Relaxed surfaces of HgSn13Se26 (P-1)

Miller indices refer to the conventional cell with roughly a = 13.9 Å, b = 13.9 Å, c = 9.3 Å, alpha = 58.9°, beta = 80.1°, gamma = 120.0°. A slab's termination, or an adsorbate's site, needn't be the most stable one. Unless it was free, the lattice is the bulk crystal's, which may come from another functional.

A (001) slab (4 Hg, 104 Se and 52 Sn atoms), relaxed in r2SCAN+rVV10:
160
Lattice="13.8398 0 0 0.1746 23.9974 0 0 0 27.249" pbc="T T F"
Hg 13.703 0.076 6.023
Se 13.309 5.922 8.732
Se 9.448 6.876 8.733
Se 12.234 9.753 8.732
Se 6.476 17.917 8.719
Se 2.615 18.873 8.722
Se 5.402 21.753 8.727
Se 7.904 0.487 8.833
Se 4.178 1.398 8.829
Se 0.481 2.263 8.826
Se 10.571 3.193 8.837
Se 6.811 4.131 8.83
Se 3.149 5.03 8.833
Se 5.762 7.818 8.838
Se 2.101 8.76 8.84
Se 8.481 10.592 8.842
Se 1.074 12.483 8.83
Se 11.189 13.392 8.824
Se 7.485 14.241 8.829
Se 3.738 15.19 8.828
Se 13.821 16.127 8.819
Se 10.155 17.025 8.818
Se 12.768 19.821 8.825
Se 9.107 20.759 8.831
Se 1.661 22.582 8.827
Se 4.776 11.513 8.874
Se 11.764 23.512 8.864
Sn 11.662 7.519 10.135
Sn 4.829 19.516 10.125
Sn 5.91 15.791 10.343
Sn 2.106 16.738 10.341
Sn 8.574 18.56 10.341
Sn 1.056 20.411 10.348
Sn 7.519 22.341 10.349
Sn 13.737 0.121 10.425
Sn 6.304 1.994 10.435
Sn 2.587 2.895 10.443
Sn 12.742 3.797 10.357
Sn 8.937 4.74 10.351
Sn 5.246 5.671 10.441
Sn 1.568 6.563 10.356
Sn 7.89 8.416 10.358
Sn 0.513 10.345 10.352
Sn 10.645 11.254 10.353
Sn 3.199 13.061 10.447
Sn 13.314 13.993 10.431
Sn 9.595 14.89 10.43
Sn 12.253 17.67 10.424
Sn 11.217 21.368 10.449
Sn 3.814 23.252 10.353
Sn 10.026 1.062 10.454
Sn 4.215 9.371 10.455
Sn 6.906 12.119 10.452
Se 11.115 5.368 11.878
Se 13.791 8.141 11.879
Se 10.079 9.052 11.884
Se 4.284 17.364 11.868
Se 6.959 20.133 11.87
Se 3.245 21.046 11.878
Se 2.039 0.728 11.989
Se 12.171 1.69 11.996
Se 8.436 2.624 12
Se 4.712 3.519 12.02
Se 0.981 4.46 11.974
Se 7.409 6.288 11.971
Se 3.648 7.206 12.003
Se 6.371 9.959 12.01
Se 2.61 10.906 12.006
Se 12.757 11.817 11.967
Se 9.059 12.734 11.998
Se 5.331 13.698 12.001
Se 1.605 14.624 11.992
Se 11.719 15.521 12.008
Se 7.989 16.453 11.959
Se 0.574 18.286 11.959
Se 10.655 19.2 11.99
Se 13.38 21.965 11.992
Se 9.611 22.898 12.007
Se 5.921 23.812 11.969
Hg 11.664 7.526 13.63
Hg 4.824 19.523 13.619
Se 7.878 0.429 15.249
Se 6.877 4.151 15.242
Se 4.769 11.528 15.241
Se 11.157 13.352 15.248
Se 13.878 16.144 15.243
Se 10.117 17.09 15.239
Se 12.84 19.844 15.246
Se 11.776 23.53 15.229
Se 4.143 1.363 15.253
Se 0.434 2.324 15.26
Se 10.567 3.238 15.28
Se 3.108 5.085 15.257
Se 5.833 7.85 15.259
Se 2.075 8.764 15.29
Se 8.499 10.597 15.29
Se 1.043 12.426 15.257
Se 7.429 14.316 15.251
Se 3.731 15.233 15.282
Se 9.079 20.761 15.278
Se 1.667 22.59 15.275
Se 13.243 6.004 15.371
Se 9.529 6.917 15.379
Se 12.204 9.686 15.381
Se 6.409 17.997 15.365
Se 2.697 18.909 15.37
Se 5.373 21.681 15.371
Sn 13.727 0.157 16.806
Sn 10.01 1.058 16.814
Sn 6.287 1.99 16.795
Sn 2.576 2.931 16.824
Sn 5.271 5.682 16.8
Sn 4.235 9.38 16.825
Sn 6.893 12.159 16.819
Sn 3.174 13.056 16.819
Sn 13.289 13.989 16.802
Sn 9.582 14.93 16.797
Sn 12.273 17.678 16.794
Sn 11.242 21.378 16.808
Sn 12.674 3.797 16.896
Sn 8.969 4.709 16.9
Sn 1.592 6.639 16.901
Sn 7.914 8.49 16.908
Sn 0.542 10.311 16.908
Sn 10.578 11.258 16.906
Sn 5.843 15.796 16.896
Sn 2.135 16.705 16.897
Sn 8.598 18.634 16.891
Sn 1.08 20.487 16.893
Sn 7.551 22.31 16.898
Sn 3.746 23.253 16.892
Sn 11.659 7.534 17.124
Sn 4.826 19.53 17.114
Se 1.992 0.789 18.423
Se 12.135 1.655 18.42
Se 8.41 2.565 18.416
Se 4.724 3.538 18.385
Se 0.987 4.468 18.422
Se 7.381 6.291 18.418
Se 3.72 7.229 18.424
Se 6.333 10.025 18.431
Se 2.667 10.923 18.43
Se 12.75 11.86 18.421
Se 9.003 12.808 18.42
Se 5.299 13.658 18.425
Se 1.574 14.567 18.419
Se 11.712 15.537 18.375
Se 8.007 16.458 18.407
Se 0.547 18.29 18.409
Se 10.726 19.232 18.411
Se 13.339 22.02 18.416
Se 9.677 22.919 18.419
Se 5.917 23.857 18.412
Se 11.086 5.297 18.522
Se 13.873 8.177 18.527
Se 10.012 9.132 18.53
Se 4.254 17.297 18.517
Se 7.04 20.173 18.516
Se 3.179 21.128 18.517
Hg 2.611 2.976 21.226

A (001) slab (2 Hg, 52 Se and 26 Sn atoms), relaxed in r2SCAN+rVV10 with the first 27 atoms held:
80
Lattice="13.8077 0 0 6.8485 12.0266 0 0 0 25.6907" pbc="T T F"
Hg 6.19 1.83 12.066
Se 11.924 1.442 13.625
Se 14.664 4.29 13.631
Se 10.808 5.263 13.625
Se 1.912 0.575 13.731
Se 7.114 6.16 13.743
Se 17.282 7.052 13.72
Se 13.525 8.037 13.703
Se 9.777 8.959 13.719
Se 6.062 9.805 13.693
Se 16.135 10.722 13.738
Se 8.234 2.438 13.787
Se 4.525 3.393 13.826
Se 12.434 11.668 13.85
Sn 12.456 3.675 15.049
Sn 15.135 6.448 15.222
Sn 11.367 7.401 15.223
Sn 20.385 11.963 15.214
Sn 9.851 0.796 15.306
Sn 2.381 2.745 15.308
Sn 8.718 4.694 15.311
Sn 7.665 8.318 15.308
Sn 17.753 9.199 15.309
Sn 5.033 5.553 15.402
Sn 14.05 10.116 15.394
Sn 10.283 11.069 15.395
Sn 6.113 1.815 15.568
Se 8.392 2.479 7.157
Se 4.53 3.438 7.169
Se 12.499 11.626 7.172
Se 1.955 0.6 7.292
Se 12.092 1.537 7.268
Se 14.66 4.333 7.268
Se 10.993 5.236 7.259
Se 7.228 6.175 7.259
Se 17.289 7.121 7.26
Se 13.583 7.976 7.26
Se 9.864 8.893 7.268
Se 6.162 9.865 7.302
Se 16.253 10.777 7.261
Sn 6.194 1.841 8.571
Sn 9.964 0.933 8.778
Sn 2.442 2.809 8.803
Sn 8.872 4.623 8.777
Sn 5.069 5.577 8.778
Sn 14.106 10.123 8.783
Sn 10.397 11.028 8.804
Sn 12.567 3.691 8.873
Sn 15.188 6.479 8.868
Sn 11.469 7.376 8.869
Sn 7.744 8.313 8.877
Sn 17.842 9.253 8.873
Sn 20.497 12.009 8.891
Se 7.795 0.296 10.304
Se 4.09 1.227 10.337
Se 6.706 4.002 10.302
Se 14.176 2.156 10.442
Se 10.412 3.068 10.396
Se 3.005 4.926 10.404
Se 9.339 6.749 10.425
Se 5.616 7.676 10.43
Se 15.697 8.642 10.427
Se 12.006 9.556 10.408
Se 8.296 10.47 10.447
Se 18.342 11.414 10.433
Se 13.071 5.849 10.45
Se 10.359 3.058 16.738
Se 12.972 5.798 16.731
Se 14.004 2.141 16.756
Se 2.867 4.911 16.873
Se 9.286 6.79 16.871
Se 5.556 7.709 16.915
Se 15.649 8.555 16.891
Se 11.897 9.497 16.901
Se 8.142 10.464 16.889
Se 18.305 11.359 16.865
Se 7.778 0.22 16.976
Se 3.908 1.204 16.982
Se 6.657 4.058 16.977
Hg 12.368 3.694 19.598

A (121) slab (3 Hg, 78 Se and 39 Sn atoms), relaxed in r2SCAN+rVV10 with the first 46 atoms held:
120
Lattice="15.3181 0 0 -2.3562 16.2245 0 0 0 27.8804" pbc="T T F"
Se 0.58 11.977 11.383
Sn 9.818 9.082 11.6
Se 3.898 10.129 11.667
Se 4.006 6.164 11.881
Sn 13.403 7.211 11.948
Se 7.283 8.352 12.075
Se 7.324 4.316 12.164
Sn 1.415 5.464 12.271
Se 10.742 6.605 12.39
Se 10.76 2.5 12.464
Sn 4.728 3.62 12.596
Se 14.147 4.763 12.745
Se 14.162 0.867 12.863
Sn 8.093 1.68 12.876
Se 2.158 2.968 13.048
Sn 11.592 0.035 13.263
Se -0.035 15.334 13.264
Se 5.497 1.135 13.386
Se 3.336 13.468 13.545
Sn 12.681 14.636 13.656
Se 6.654 15.518 13.733
Se 6.687 11.739 13.833
Hg 9.566 4.675 13.94
Sn 0.729 12.787 13.94
Se 10.089 13.835 14.048
Se 10.122 10.056 14.148
Sn 4.095 10.938 14.225
Se 13.44 12.107 14.336
Se 13.635 8.215 14.494
Sn 7.54 9.315 14.617
Se 1.493 10.24 14.616
Se 1.657 6.382 14.832
Sn 11.039 7.669 15.005
Se 4.97 8.483 15.018
Se 4.986 4.587 15.136
Sn 14.405 5.73 15.285
Se 8.372 6.85 15.417
Se 8.39 2.745 15.491
Sn 2.4 3.886 15.61
Se 11.808 5.034 15.716
Se 11.849 0.998 15.806
Sn 5.729 2.139 15.932
Se -0.192 3.186 16
Se 12.878 15.445 16.213
Sn 9.314 0.267 16.281
Se 0.879 13.597 16.497
Se 4.593 14.268 6.553
Se 0.024 13.859 7.016
Se 8.134 12.87 7.117
Se 11.47 10.97 7.419
Se -0.679 9.007 7.501
Hg -0.196 11.428 7.451
Sn 2.43 13.848 7.799
Se 2.839 7.354 8.034
Sn 5.775 12.478 8.066
Se 6.256 5.627 8.409
Sn 9.05 10.803 8.407
Se 2.989 11.468 8.502
Se 6.408 9.956 8.648
Se 9.632 3.828 8.728
Sn 12.26 8.924 8.795
Se 12.996 2.029 9.008
Se 9.677 8.171 9.022
Sn 0.516 7.037 9.114
Se 13.165 6.385 9.272
Sn 3.87 5.352 9.383
Se 1.145 0.53 9.541
Sn 7.222 3.544 9.655
Se 1.196 4.52 9.749
Sn 10.584 1.731 9.956
Se 4.543 2.784 9.992
Se 2.393 15.123 10.05
Se 7.941 0.934 10.252
Sn 14.023 0.077 10.366
Se 5.735 13.381 10.52
Sn -0.316 14.615 10.718
Se 9.062 15.399 10.691
Se 9.139 11.603 10.904
Sn 3.139 12.618 11.012
Se 12.433 13.74 11.057
Se 12.568 9.771 11.207
Sn 6.505 10.824 11.284
Se 0.657 8.014 11.531
Se 3.158 1.335 16.349
Sn 10.271 14.75 16.596
Se 4.209 15.803 16.673
Se 4.343 11.834 16.824
Sn -1.681 12.956 16.869
Se 7.637 13.971 16.976
Se 7.714 10.175 17.189
Sn 1.774 10.959 17.162
Se 11.041 12.193 17.36
Sn 5.109 9.273 17.514
Se 11.191 8.415 17.628
Se -0.935 10.451 17.83
Se -0.729 6.566 17.888
Sn 8.549 7.618 17.924
Se 2.619 4.829 18.131
Sn 11.91 5.805 18.225
Se 2.669 8.82 18.339
Sn -0.056 3.998 18.498
Se 5.967 2.965 18.609
Sn 3.299 2.312 18.766
Se 9.456 1.179 18.859
Se 6.137 7.321 18.873
Sn 6.872 0.426 19.086
Se 9.501 5.522 19.152
Se 10.368 15.618 19.233
Se -1.531 14.106 19.378
Se 12.877 3.723 19.472
Sn 7.726 14.771 19.474
Se 0.976 1.996 19.846
Sn 11.002 13.096 19.814
Sn -0.972 11.726 20.081
Se 4.494 0.343 20.379
Hg 1.655 14.146 20.429
Se 5.306 14.604 20.462
Se 8.642 12.704 20.763
Se 1.434 11.715 20.864
Se 12.183 11.306 21.327

A (-343) slab (5 Hg, 130 Se and 65 Sn atoms), relaxed in r2SCAN+rVV10:
200
Lattice="17.8581 0 0 6.7744 26.0775 0 0 0 24.5132" pbc="T T F"
Hg 8.492 8.024 6.371
Se 21.645 19.675 7.089
Se 1.726 0.58 7.223
Se 5.1 2.459 7.162
Se 8.363 4.508 7.317
Se 10.227 16.334 7.313
Se 16.492 20.663 7.324
Se 7.071 21.641 7.339
Se 19.802 22.692 7.255
Se 23.055 24.784 7.274
Se 11.659 6.477 7.425
Se 14.936 8.406 7.401
Se 18.195 10.386 7.449
Se 3.604 12.356 7.381
Se 6.863 14.429 7.401
Se 18.473 17.579 7.391
Se 13.368 18.484 7.356
Se 8.745 11.324 7.516
Se 10.415 23.548 7.482
Se 15.308 15.386 7.606
Se 10.233 1.382 7.685
Se 13.482 3.319 7.781
Se 16.778 5.296 7.838
Se 2.213 7.274 7.782
Se 5.508 9.269 7.769
Sn 19.054 20.081 7.768
Sn 22.442 22.212 7.75
Sn 7.884 24.086 7.802
Se 13.749 25.446 7.801
Sn 11.208 25.986 7.845
Sn 7.698 1.862 7.919
Se 12.088 13.232 7.883
Sn 15.938 17.903 7.88
Sn 10.955 3.859 8.021
Sn 6.216 11.779 7.975
Sn 9.534 13.76 7.994
Sn 12.78 15.736 7.992
Sn 14.241 5.786 8.088
Sn 17.541 7.775 8.095
Sn 2.961 9.753 8.056
Hg 22.411 18.273 9.097
Se 16.595 1.718 9.532
Se 1.982 3.766 9.458
Se 5.365 5.81 9.485
Se 10.472 19.606 9.546
Se 8.685 7.742 9.637
Se 11.892 9.636 9.622
Se 15.231 11.655 9.61
Se 18.483 13.575 9.602
Se 21.766 15.575 9.573
Se 7.213 17.585 9.55
Se 13.685 21.664 9.627
Se 16.942 23.694 9.64
Se 20.177 25.723 9.595
Sn 1.336 1.17 9.837
Sn 4.621 3.222 9.779
Sn 7.959 5.184 9.931
Sn 22.794 25.18 9.936
Sn 14.537 9.035 9.962
Sn 21.09 12.924 10.042
Sn 6.542 14.963 9.998
Sn 9.88 16.966 10.014
Sn 13.07 19.054 9.978
Sn 16.28 21.098 9.986
Sn 19.544 23.122 9.973
Sn 11.279 7.042 10.065
Sn 17.813 11.002 10.054
Se 18.968 20.456 10.339
Se 22.182 22.476 10.322
Se 3.919 0.446 10.351
Se 7.365 2.55 10.424
Se 15.72 18.443 10.425
Se 7.55 24.558 10.351
Se 10.559 4.449 10.54
Se 5.919 12.367 10.515
Se 9.134 14.33 10.517
Se 12.482 16.403 10.507
Se 13.867 6.399 10.602
Se 17.167 8.4 10.605
Se 20.436 10.353 10.586
Se 2.432 6.788 11.848
Se 9.023 10.73 11.819
Se 15.581 14.723 11.787
Se 18.857 16.715 11.799
Se 22.135 18.704 11.799
Se 7.536 20.708 11.779
Se 13.778 2.682 11.901
Se 17.005 4.761 11.855
Se 5.741 8.791 11.86
Se 12.292 12.733 11.878
Se 10.847 22.688 11.878
Se 14.133 24.64 11.93
Se 10.58 0.612 11.975
Sn 16.402 2.122 12.226
Sn 1.764 4.166 12.158
Sn 5.08 6.2 12.185
Sn 14.918 12.16 12.245
Sn 10.148 20.094 12.196
Sn 13.19 0.038 12.287
Hg 5.867 1.08 12.257
Sn 8.361 8.143 12.317
Sn 11.594 10.132 12.262
Sn 18.183 14.119 12.257
Sn 21.449 16.077 12.268
Sn 6.914 18.106 12.251
Sn 13.429 22.038 12.328
Sn 16.745 24.072 12.355
Se 1.154 1.548 12.538
Se 4.376 3.598 12.583
Se 7.661 5.55 12.635
Se 6.217 15.504 12.635
Se 22.589 25.555 12.612
Se 10.973 7.53 12.734
Se 14.232 9.533 12.715
Se 17.51 11.522 12.714
Se 20.786 13.515 12.726
Se 9.485 17.508 12.694
Se 12.767 19.446 12.653
Se 16.076 21.45 12.666
Se 19.362 23.477 12.658
Se 15.931 17.884 13.927
Se 19.2 19.837 13.908
Se 22.5 21.839 13.911
Se 6.027 11.835 14.006
Se 9.374 13.907 13.997
Se 12.589 15.87 13.998
Se 7.95 23.788 13.973
Se 2.789 9.795 14.088
Se 11.144 25.688 14.089
Se 7.815 1.713 14.162
Se 10.958 3.679 14.162
Se 14.185 5.762 14.191
Se 17.399 7.782 14.175
Sn 7.23 21.196 14.448
Sn 16.823 5.115 14.54
Sn 2.229 7.139 14.527
Sn 5.439 9.183 14.535
Sn 8.628 11.271 14.499
Sn 11.967 13.275 14.515
Sn 15.277 15.313 14.471
Sn 18.554 17.235 14.459
Sn 13.573 3.057 14.577
Sn 21.83 19.203 14.552
Sn 10.549 23.053 14.582
Sn 10.398 0.989 14.676
Sn 13.888 25.015 14.734
Se 16.19 2.514 14.918
Se 1.567 4.544 14.874
Se 4.824 6.573 14.886
Se 14.601 12.663 14.94
Se 17.883 14.662 14.911
Se 21.135 16.582 14.903
Se 6.617 18.602 14.891
Se 9.824 20.496 14.876
Se 12.997 0.442 14.981
Se 8.037 8.631 14.967
Se 11.296 10.653 14.963
Se 13.144 22.428 15.029
Se 16.526 24.471 15.055
Hg 13.956 9.965 15.416
Sn 18.826 20.463 16.419
Sn 22.126 22.451 16.425
Sn 5.729 12.501 16.521
Sn 8.975 14.478 16.52
Sn 12.293 16.458 16.538
Sn 15.548 18.484 16.457
Sn 7.553 24.378 16.493
Sn 4.037 0.298 16.594
Sn 20.429 10.334 16.633
Se 6.421 15.006 16.63
Sn 7.301 2.252 16.668
Se 4.76 2.792 16.712
Sn 10.625 4.151 16.711
Sn 17.313 8.156 16.745
Se 13.001 18.969 16.745
Se 16.295 20.964 16.731
Se 19.589 22.942 16.675
Se 22.885 24.919 16.732
Se 1.502 0.778 16.828
Sn 13.924 6.025 16.763
Se 21.059 12.852 16.908
Se 8.094 4.69 17.031
Se 9.764 16.913 16.998
Se 17.894 10.658 17.123
Se 11.646 13.809 17.112
Se 14.904 15.882 17.132
Se 18.172 17.852 17.065
Se 21.431 19.831 17.112
Se 6.85 21.76 17.088
Se 13.312 3.453 17.239
Se 11.437 6.596 17.174
Se 2.016 7.574 17.189
Se 5.141 9.753 17.157
Se 8.282 11.904 17.2
Se 10.146 23.729 17.196
Se 10.008 1.58 17.29
Se 16.565 5.545 17.258
Se 14.722 8.562 17.424
Se 13.409 25.779 17.351
Hg 10.017 20.214 18.142

A (110) slab (3 Hg, 78 Se and 39 Sn atoms), relaxed in r2SCAN+rVV10:
120
Lattice="9.1493 0 0 -4.736 23.5826 0 0 0 29.4147" pbc="T T F"
Se 6.726 1.715 6.683
Se -0.128 1.673 7.002
Sn 4.673 13.362 7.287
Se 2.836 15.382 7.298
Se -2.728 15.4 7.563
Se -0.688 5.402 7.899
Sn 6.554 3.7 8.256
Se -2.87 19.061 8.344
Se 4.702 5.393 8.464
Sn 4.463 17.136 8.47
Se 2.614 18.929 8.557
Se -0.616 8.964 8.732
Se -2.808 22.605 8.976
Sn 6.562 7.16 9.061
Se 4.746 8.997 9.169
Hg 1.342 14.659 9.263
Sn 4.306 20.758 9.294
Se -0.567 12.79 9.4
Sn 0.022 0.882 9.533
Se 2.569 22.631 9.496
Se 1.983 2.955 9.634
Sn 6.557 10.781 9.673
Se 4.733 12.902 10
Sn -2.413 14.67 10.173
Se -0.5 16.626 10.237
Sn 0.142 4.766 10.435
Se 7.367 2.786 10.533
Se 1.937 6.791 10.483
Se 4.847 16.457 10.958
Sn -2.373 18.484 10.995
Se -0.404 20.348 10.953
Sn 0.039 8.53 11.307
Se 1.883 10.516 11.29
Se 7.343 6.508 11.456
Se 4.424 0.539 11.612
Sn -2.237 22.22 11.588
Se 4.935 20.273 11.79
Sn -0.019 12.27 12.105
Se 1.863 14.261 12.069
Se 0.607 0.492 12.196
Sn 2.605 2.437 12.191
Se -1.869 10.307 12.191
Se 4.426 4.422 12.42
Se -1.898 14.112 12.783
Sn -0.021 16.084 12.882
Se 1.891 18.009 12.865
Se 0.64 4.263 13.035
Sn 2.521 6.23 13.106
Se 4.359 8.192 13.183
Se -1.885 17.89 13.603
Sn 0.02 19.829 13.59
Se 1.933 21.758 13.653
Se 0.584 7.995 13.895
Sn 2.431 9.976 13.923
Se 4.328 11.913 13.942
Se -1.882 21.676 14.237
Sn 0.045 23.544 14.309
Se 6.634 2.006 14.442
Hg 0.192 1.941 14.707
Se 0.504 11.737 14.684
Sn 2.399 13.732 14.707
Se 4.294 15.727 14.731
Se 2.899 1.875 14.973
Sn 4.752 3.92 15.106
Se 6.679 5.788 15.178
Se 0.469 15.551 15.473
Sn 2.366 17.488 15.492
Se 4.213 19.47 15.52
Se 2.864 5.706 15.761
Sn 4.777 7.635 15.825
Se 6.682 9.575 15.811
Se 0.438 19.272 16.231
Sn 2.276 21.234 16.309
Se 4.158 23.201 16.379
Se 2.906 9.455 16.55
Sn 4.818 11.38 16.533
Se -2.454 13.352 16.632
Se 0.371 23.042 16.995
Sn 6.928 1.445 17.224
Se -0.223 3.39 17.219
Se -2.483 17.157 17.223
Se 2.934 13.203 17.346
Sn 4.816 15.194 17.309
Se -0.138 7.191 17.625
Se 5.109 3.342 17.802
Sn 7.034 5.244 17.827
Se -2.546 20.956 17.959
Se 2.914 16.948 18.125
Sn 4.758 18.934 18.107
Sn 7.171 8.98 18.42
Se 5.201 7.116 18.462
Se -0.05 11.007 18.457
Se 2.166 1.095 18.882
Se 2.86 20.673 18.931
Sn -4.494 22.698 18.979
Se 5.297 10.838 19.177
Sn -1.94 12.794 19.241
Se 0.064 14.562 19.414
Sn -1.759 16.683 19.742
Se 7.55 0.927 19.781
Sn 0.362 3 19.881
Se 2.228 4.833 19.919
Se 5.364 14.675 20.015
Sn 0.491 6.706 20.121
Hg 3.455 12.805 20.151
Se 0.051 18.467 20.246
Se 7.605 4.859 20.439
Sn -1.765 20.304 20.354
Se 5.413 18.5 20.683
Se 2.183 8.535 20.857
Sn 0.334 10.328 20.945
Se 0.095 22.071 20.951
Se -1.482 8.403 21.07
Sn 2.979 0.182 21.158
Se -3.664 22.062 21.515
Se -1.624 12.064 21.852
Se 1.961 12.082 22.117
Sn 0.124 14.102 22.128
Se 0.511 2.209 22.413
Se 2.808 2.167 22.732

A (010) slab (4 Hg, 104 Se and 52 Sn atoms), relaxed in r2SCAN+rVV10:
160
Lattice="13.895 0 0 -3.0323 18.0456 0 0 0 31.4581" pbc="T T F"
Se 12.951 4.528 6.467
Se 11.126 14.587 6.681
Se 9.481 2.376 7.599
Se 8.1 11.5 7.624
Se 0.947 4.071 7.95
Sn 10.962 4.473 8.004
Se 9.03 6.076 8.071
Se 5.839 1.874 8.186
Se 4.392 10.681 8.216
Sn 9.316 13.715 8.165
Hg -1.986 16.389 8.224
Se 7.251 15.136 8.273
Se 3.654 14.274 8.601
Se 2.124 0.592 8.653
Sn 7.465 4.025 8.679
Sn 5.86 12.938 8.674
Se 5.403 5.53 8.839
Se 0.682 9.979 8.86
Sn 3.805 3.462 9.065
Se 12.215 0.188 9.244
Sn 2.253 12.184 9.204
Se 0.034 13.591 9.22
Se 10.878 9.442 9.408
Sn 0.005 2.178 9.474
Sn -1.364 11.524 9.848
Se 7.142 8.576 10.033
Se 5.47 17.588 10.015
Sn 10.089 1.693 10.192
Se 11.842 3.844 10.333
Sn 8.668 10.776 10.26
Se 10.272 13.043 10.474
Se 3.301 7.824 10.637
Se 1.812 16.84 10.572
Sn 6.374 1.051 10.739
Sn 4.932 9.992 10.763
Se 8.065 3.264 11.093
Se 6.516 12.253 11.099
Sn 2.732 0.269 11.316
Se -0.448 7.218 11.344
Se -1.988 16.162 11.299
Sn 1.219 9.345 11.441
Se 4.267 2.513 11.573
Se 2.831 11.557 11.666
Se 0.62 1.919 11.986
Se 9.782 6.552 12.028
Se 8.195 15.536 12.015
Sn 9.803 17.719 12.04
Sn 11.354 8.761 12.121
Se -0.883 10.94 12.329
Se 6.082 5.81 12.7
Sn 7.641 8.031 12.702
Se 4.538 14.819 12.679
Sn 6.067 17.043 12.681
Se 10.724 1.219 12.751
Se 9.216 10.275 12.841
Sn 2.326 16.282 13.221
Se 7.009 0.579 13.33
Sn 3.862 7.259 13.267
Se 2.181 5.136 13.352
Se 5.507 9.576 13.36
Se 0.662 14.135 13.363
Sn 0.086 6.723 14.014
Se 1.7 8.916 14.048
Sn -1.428 15.713 14.041
Se 0.108 17.949 13.95
Se 12.364 4.569 14.063
Se 10.831 13.572 14.089
Sn 10.289 6.185 14.722
Se 11.908 8.35 14.734
Sn 8.755 15.216 14.701
Se 10.386 17.386 14.653
Se 8.696 3.991 14.771
Se 7.17 13.01 14.765
Se 6.636 16.789 15.332
Se 4.908 3.405 15.411
Sn 6.619 5.578 15.39
Se 8.172 7.766 15.365
Se 3.403 12.394 15.428
Sn 5.073 14.593 15.386
Hg 5.327 0.719 15.672
Hg 3.956 9.729 15.786
Se 4.374 7.043 16.047
Se 2.847 16.099 16.03
Se 1.111 2.683 16.093
Sn 2.664 4.87 16.068
Se -0.386 11.705 16.126
Sn 1.177 13.901 16.072
Se 11.27 2.098 16.724
Sn 12.889 4.263 16.736
Se 0.587 6.457 16.687
Se -0.919 15.484 16.693
Se 9.759 11.107 16.805
Sn 11.391 13.278 16.757
Se 7.582 1.532 17.41
Sn 9.197 3.725 17.444
Se 10.814 5.879 17.395
Sn 7.678 12.781 17.417
Se 9.314 14.921 17.369
Se 6.143 10.545 17.508
Se 3.775 0.872 18.098
Se 7.102 5.312 18.106
Se 2.273 9.869 18.128
Se 5.589 14.359 18.095
Sn 5.42 3.189 18.191
Sn 3.924 12.212 18.237
Se 0.067 0.174 18.617
Se -1.441 9.229 18.707
Sn 1.642 2.418 18.757
Se 3.2 4.638 18.758
Sn 0.183 11.451 18.777
Se 1.712 13.674 18.779
Se 7.133 17.553 19.129
Sn 11.824 1.687 19.337
Se -0.499 3.896 19.431
Sn 10.342 10.774 19.418
Se -1.945 12.958 19.443
Se 8.663 8.529 19.472
Se 3.419 16.936 19.792
Se 5.016 7.935 19.885
Sn 8.064 1.103 20.017
Se 9.731 3.23 20.114
Sn 6.551 10.179 20.143
Se 8.238 12.332 20.159
Se 1.217 7.184 20.365
Se -0.266 16.241 20.359
Sn 4.35 0.457 20.695
Sn 2.909 9.398 20.719
Se 5.982 2.624 20.821
Se 4.438 11.654 20.886
Se 9.873 15.451 20.984
Se 11.335 6.604 21.125
Sn -2.418 17.717 21.198
Sn -0.806 8.755 21.266
Se 2.141 1.872 21.425
Se 0.781 10.906 21.443
Sn 7.614 16.97 21.61
Se 12.3 1.006 22.05
Sn 9.277 8.271 21.984
Se 10.963 10.26 22.214
Se 6.216 14.903 22.238
Sn 3.997 16.309 22.254
Sn 5.478 6.986 22.393
Se 8.601 0.469 22.598
Se 3.88 4.918 22.619
Sn 1.817 6.423 22.779
Se 7.158 9.857 22.805
Sn 0.391 15.556 22.785
Se 2.596 14.22 22.857
Hg 8.237 12.104 23.234
Se -1.001 13.358 23.185
Se 1.859 17.813 23.242
Se 3.443 8.574 23.272
Sn 10.829 14.779 23.293
Se 0.253 4.373 23.387
Sn 12.215 5.976 23.454
Se 8.336 6.377 23.508
Se -1.85 16.993 23.834
Se -0.198 8.072 23.859
Se 9.019 13.907 24.777
Se 10.227 5.92 24.991

A (011) slab (2 Hg, 52 Se and 26 Sn atoms), relaxed in r2SCAN+rVV10:
80
Lattice="10.1702 0 0 2.7933 11.775 0 0 0 32.0266" pbc="T T F"
Se 6.927 4.926 6.444
Se 6.333 10.342 7.093
Se 5.36 6.465 7.193
Sn 9.495 0.791 7.366
Se 1.764 1.95 7.866
Sn 6.665 8.278 8.551
Sn 7.935 4.272 8.706
Se 10.341 5.243 8.68
Se 2.838 10.363 8.719
Sn 5.253 11.497 9.176
Se 9.116 8.663 9.319
Se 8.446 1.945 9.626
Se 4.867 0.565 10.054
Sn 0.889 3.09 10.163
Se 6.874 5.708 10.474
Se 3.322 4.064 10.739
Se 5.56 9.114 10.767
Sn 9.385 6.513 11.007
Hg 2.782 10.15 11.379
Se 11.88 7.419 11.459
Se 1.385 0.884 11.577
Sn 7.978 10.061 11.564
Sn 3.847 1.819 12.226
Se 10.406 10.992 12.178
Se 9.975 4.246 12.378
Se 6.297 2.7 12.849
Sn 2.272 5.234 12.993
Se 8.362 7.825 13.108
Se 4.753 6.194 13.471
Se 6.957 11.345 13.727
Sn 10.843 8.692 13.787
Se 3.268 9.703 14.085
Sn 6.65 0.487 14.419
Se 2.772 3.025 14.432
Se 9.166 1.443 14.831
Sn 5.254 3.995 14.996
Se 11.422 6.47 15.191
Se 7.781 4.93 15.474
Sn 3.794 7.448 15.669
Se 9.942 10.068 15.926
Se 6.333 8.44 16.101
Sn 12.481 11.059 16.358
Se 5.701 1.803 16.552
Se 2.059 0.263 16.836
Sn 8.227 2.737 17.03
Se 4.315 5.29 17.196
Se 10.71 3.707 17.594
Sn 6.832 6.245 17.608
Se 2.836 8.804 17.941
Sn 5.432 9.815 18.24
Se 9.318 7.163 18.3
Se 8.728 0.538 18.556
Se 7.912 10.683 18.919
Sn 1.039 1.498 19.034
Se 7.185 4.032 19.178
Se 3.507 2.487 19.649
Sn 9.635 4.913 19.8
Se 5.869 7.515 19.849
Se 1.926 5.848 20.45
Sn 8.297 8.446 20.462
Hg 3.323 8.357 20.648
Se 4.394 11.088 20.567
Sn 4.096 0.219 21.019
Se 10.16 2.668 21.288
Se 10.715 9.393 21.26
Se 6.607 1.025 21.553
Sn 2.422 3.642 21.863
Se 8.614 6.167 21.973
Se 5.035 4.787 22.4
Se 7.159 9.844 22.707
Sn 11.022 7.011 22.851
Se 3.14 1.489 23.346
Sn 5.547 2.46 23.32
Se 3.267 8.144 23.308
Sn 9.61 10.229 23.476
Se 1.548 4.782 24.161
Sn 3.986 5.941 24.661
Se 8.121 0.267 24.834
Se 9.942 8.165 24.933
Se 6.555 1.806 25.583
